Relaxed point defects in Zn2CdO3 (Cmc21)

Each is one defect in a periodic cell, named by the atoms that it adds and removes. Nearby atoms may have rearranged, and its site needn't be the most stable one. Unless it was free, the lattice is the bulk crystal's, which may come from another functional.

Li in place of one Zn atom (Cd24LiO72Zn47, charge -1), relaxed in r2SCAN+rVV10:
144
Lattice="0 -11.6331 5.3026 10.0898 5.8166 5.3026 -10.0898 5.8166 5.3026" pbc="T T T"
Zn -1.718 -0.948 2.648
Zn 1.741 -0.936 2.618
Cd 0.042 1.836 2.579
Zn 3.295 1.952 2.618
Cd -0.001 -3.914 2.661
Zn -3.306 1.953 2.653
O 0.006 -1.763 3.118
O -1.813 0.886 3.334
O 1.842 0.872 3.377
Cd 0.025 -7.738 5.337
Zn -1.715 -4.873 5.302
Zn 1.72 -4.861 5.3
Zn -3.31 -1.961 5.31
Zn 3.32 -1.955 5.31
Cd 0.011 -1.87 5.339
Zn 1.724 0.949 5.321
Cd -5.039 1.033 5.339
Zn -1.711 0.953 5.294
Cd 5.033 1.026 5.339
Zn -6.796 3.884 5.311
Zn -3.312 3.859 5.304
Cd 0.004 3.909 5.313
Zn 3.313 3.852 5.313
Zn 6.772 3.85 5.3
O -0.009 -9.877 5.69
O -5.034 4.676 5.743
O 0 -4.03 5.764
O -5.036 -1.132 5.754
O 5.045 -1.133 5.774
O 0.003 1.765 5.797
O 5.043 4.673 5.762
O -1.82 -6.702 5.983
O 1.837 -6.679 5.99
O -3.194 -3.79 5.993
O 3.204 -3.785 5.995
O -1.833 -0.875 5.999
O 1.846 -0.88 6.021
O -6.876 2.028 5.987
O -3.194 2.026 5.992
O 3.205 2.029 6.02
O 6.875 2.023 5.997
O -1.819 4.924 5.995
O 1.826 4.927 6.001
O 8.241 4.929 5.99
O -8.232 4.959 5.996
Zn -1.71 -6.786 7.946
Zn -3.339 7.759 7.939
Cd 5.033 -6.858 7.978
Cd -5.048 -6.846 8.007
Zn 1.721 -6.778 7.951
Zn -6.795 -3.868 7.985
Zn -3.313 -3.869 7.961
Cd -0.001 -3.933 7.996
Zn 3.313 -3.866 7.958
Zn 6.766 -3.858 7.952
Cd -5.038 -1.029 7.989
Zn 1.726 -0.951 7.982
Cd 5.042 -1.024 8.004
Zn 8.371 -0.953 7.959
Zn -8.369 -0.948 7.961
Zn -1.722 -0.947 7.965
Cd 0.002 1.879 8.019
Zn -6.772 1.963 7.951
Zn -3.316 1.96 7.957
Zn 3.319 1.954 7.981
Zn 6.772 1.954 7.961
Cd -5.053 4.792 7.972
Cd 5.05 4.779 7.994
Zn -1.719 4.862 7.96
Zn 1.714 4.858 7.967
Cd -0.004 7.701 8.002
Zn 3.323 7.76 7.959
O 0.006 -7.631 8.393
O -5.037 -4.682 8.39
O 5.038 -4.693 8.403
O -0.001 -1.776 8.429
O -5.043 1.135 8.402
O 5.048 1.135 8.433
O -0.004 4.036 8.45
O -5.06 6.945 8.421
O 5.055 6.939 8.408
O -3.2 -7.85 8.64
O -1.829 -4.955 8.642
O 1.832 -4.946 8.649
O -6.876 -2.014 8.635
O -3.2 -2.035 8.641
O 6.883 -2.029 8.646
O -8.26 0.891 8.637
O 8.263 0.883 8.639
O -3.213 3.792 8.641
O 6.892 3.785 8.648
O -1.847 6.693 8.637
O 1.834 6.688 8.643
O 3.2 -7.85 8.658
O 3.209 -2.038 8.655
O -1.841 0.879 8.663
O 1.839 0.877 8.678
O -6.879 3.785 8.655
O 3.207 3.789 8.651
Li -8.353 -4.862 10.595
Zn -1.743 -4.875 10.61
Zn 1.713 -4.875 10.615
Zn 8.364 -4.864 10.609
Cd -5.136 -4.786 10.632
Cd 5.039 -4.802 10.634
Zn -6.785 -1.983 10.611
Zn -3.333 -1.978 10.608
Zn 3.325 -1.965 10.621
Zn 6.78 -1.96 10.614
Zn -1.721 0.949 10.633
Cd -5.049 1.03 10.636
Zn -3.319 3.868 10.607
Zn 3.318 3.866 10.618
Zn -1.72 6.782 10.603
Zn 1.715 6.785 10.608
Cd 0.043 9.836 10.63
Cd 0 -1.883 10.667
Zn 1.719 0.951 10.652
Cd 5.044 1.028 10.672
Cd 0 3.911 10.69
O -5.049 -1.127 11.049
O -0.005 7.637 11.035
O -0.013 -4.05 11.065
O 5.051 -1.137 11.069
O -0.006 1.759 11.125
O -6.913 -3.772 11.299
O -3.242 -3.815 11.277
O 3.201 -3.802 11.295
O 6.863 -3.793 11.294
O -1.853 -0.892 11.291
O 1.844 -0.892 11.301
O -3.213 2.037 11.29
O 3.211 2.041 11.302
O -1.839 4.95 11.294
O 1.836 4.952 11.295
Zn -1.735 -0.955 13.259
Zn 1.741 -0.929 13.286
Cd 0.038 1.84 13.404
O -0.004 -1.773 13.689
O -0.001 4.037 13.698
O 3.213 -2.053 13.944
O -3.218 -2.045 13.938
O -1.865 0.868 13.939
O 1.87 0.86 13.963

Li in place of one Zn atom (Cd24LiO72Zn47, charge +1), relaxed in r2SCAN+rVV10:
144
Lattice="0 -11.6331 5.3026 10.0898 5.8166 5.3026 -10.0898 5.8166 5.3026" pbc="T T T"
Zn 1.734 -0.965 2.634
Cd -0.013 -3.921 2.697
Zn -1.707 -0.946 2.684
Zn -3.31 1.988 2.678
Cd 0.083 1.889 2.765
Zn 3.225 1.997 2.753
O 0.004 -1.77 3.13
O -1.785 0.919 3.295
O 1.863 0.82 3.435
Cd 5.032 1.063 5.203
Zn -1.735 -4.853 5.315
Zn 1.735 -4.735 5.308
Zn -3.31 -1.973 5.306
Zn 3.329 -1.927 5.314
Cd -5.032 1.018 5.314
Zn -1.722 0.98 5.289
Zn -6.79 3.837 5.313
Zn 6.767 3.834 5.32
Zn -3.338 3.885 5.307
Zn 3.322 3.904 5.347
Cd -0.01 3.975 5.344
Cd 0.089 -7.571 5.367
Cd 0.006 -1.837 5.356
Zn 1.729 0.949 5.386
O -5.045 -1.143 5.718
O 5.061 -1.071 5.697
O 0.001 1.807 5.749
O -0.022 -4.001 5.761
O -5.072 4.703 5.763
O 5.07 4.72 5.763
O 1.134 -9.491 6.015
O -1.802 -6.709 5.986
O 1.884 -6.53 6.045
O -3.223 -3.795 6.026
O 3.256 -3.745 6.021
O 1.852 -0.879 6.044
O -1.854 -0.847 5.975
O -6.863 1.999 5.988
O -3.211 2.048 5.971
O 6.854 2.01 5.976
O 3.239 2.051 5.979
O -8.242 4.894 6.01
O 8.286 4.917 6.004
O -1.859 4.964 5.988
O 1.83 4.972 5.998
Zn 6.754 -3.831 7.935
Cd -5.066 -1.038 7.944
Cd 5.05 -0.999 7.93
Zn -1.732 -0.931 7.944
Zn -3.328 1.956 7.941
Zn 3.325 1.962 7.948
Zn 6.766 1.954 7.946
Zn -1.744 4.876 7.949
Zn -3.306 7.825 7.94
Cd -5.066 -6.781 8.044
Zn -1.731 -6.757 7.96
Cd 5.043 -6.815 8.028
Zn 1.724 -6.705 7.991
Zn -6.805 -3.861 7.982
Cd -0.015 -3.918 7.991
Zn -3.358 -3.849 7.992
Zn 3.343 -3.838 7.983
Zn 8.367 -0.95 7.967
Zn -8.38 -0.929 7.959
Zn 1.73 -0.949 8.007
Cd -0.002 1.897 7.99
Zn -6.765 1.952 7.95
Cd -5.063 4.768 8.002
Cd 5.047 4.778 8.011
Zn 1.717 4.878 7.962
Cd -0.02 7.68 8.002
Zn 3.312 7.781 7.985
O -5.1 6.993 8.188
O 0.003 -7.573 8.401
O -0.012 -1.758 8.41
O -5.043 1.114 8.406
O 5.044 1.146 8.413
O -0.015 4.062 8.396
O 5.06 6.953 8.373
O 5.064 -4.676 8.475
O -3.22 -7.818 8.645
O -1.855 -4.927 8.635
O -5.08 -4.626 8.566
O -3.22 -2.002 8.63
O 6.866 -2.015 8.64
O -1.841 0.897 8.634
O 1.837 0.902 8.643
O -3.217 3.786 8.634
O 3.195 3.792 8.637
O 6.898 3.786 8.637
O 3.197 -7.805 8.68
O 1.836 -4.879 8.673
O -6.9 -2.016 8.658
O 3.244 -2.003 8.66
O -8.259 0.896 8.651
O 8.241 0.88 8.653
O -6.884 3.769 8.662
O -1.883 6.702 8.65
O 1.828 6.701 8.658
Li -8.251 -5.136 10.428
Zn 8.012 -5.041 10.492
Zn -1.759 -4.843 10.596
Zn 1.693 -4.825 10.629
Zn -3.328 -1.924 10.586
Cd -0.016 -1.868 10.64
Zn 3.339 -1.924 10.622
Zn 6.768 -1.913 10.596
Zn -6.823 -1.832 10.59
Cd -5.052 1 10.633
Zn -1.725 0.98 10.596
Zn 1.726 0.966 10.614
Cd 5.035 1.033 10.63
Zn -3.318 3.861 10.599
Cd -0.004 3.947 10.624
Zn 3.307 3.853 10.603
Zn -1.73 6.757 10.615
Zn 1.72 6.765 10.622
Cd 0.052 9.74 10.619
Cd 4.981 -4.742 10.705
Cd -5.106 -4.772 10.77
O -0.043 -4.024 11.074
O -5.072 -1.177 11.106
O 5.061 -1.115 11.118
O -0.003 1.792 11.061
O -0.012 7.582 11.069
O -3.245 -3.754 11.278
O 3.17 -3.746 11.324
O 6.912 -3.75 11.305
O -1.857 -0.85 11.283
O 1.827 -0.873 11.267
O -3.227 2.031 11.287
O 3.215 2.035 11.314
O -1.839 4.93 11.307
O 1.832 4.932 11.306
O -7.432 -3.604 11.402
Zn -1.71 -0.952 13.229
Zn 1.724 -0.963 13.235
Cd 0.068 1.897 13.295
O -0.008 -1.789 13.692
O -0.005 4.042 13.764
O 1.839 0.842 13.903
O -1.809 0.909 13.93
O -3.201 -1.993 13.962
O 3.206 -2.028 13.952
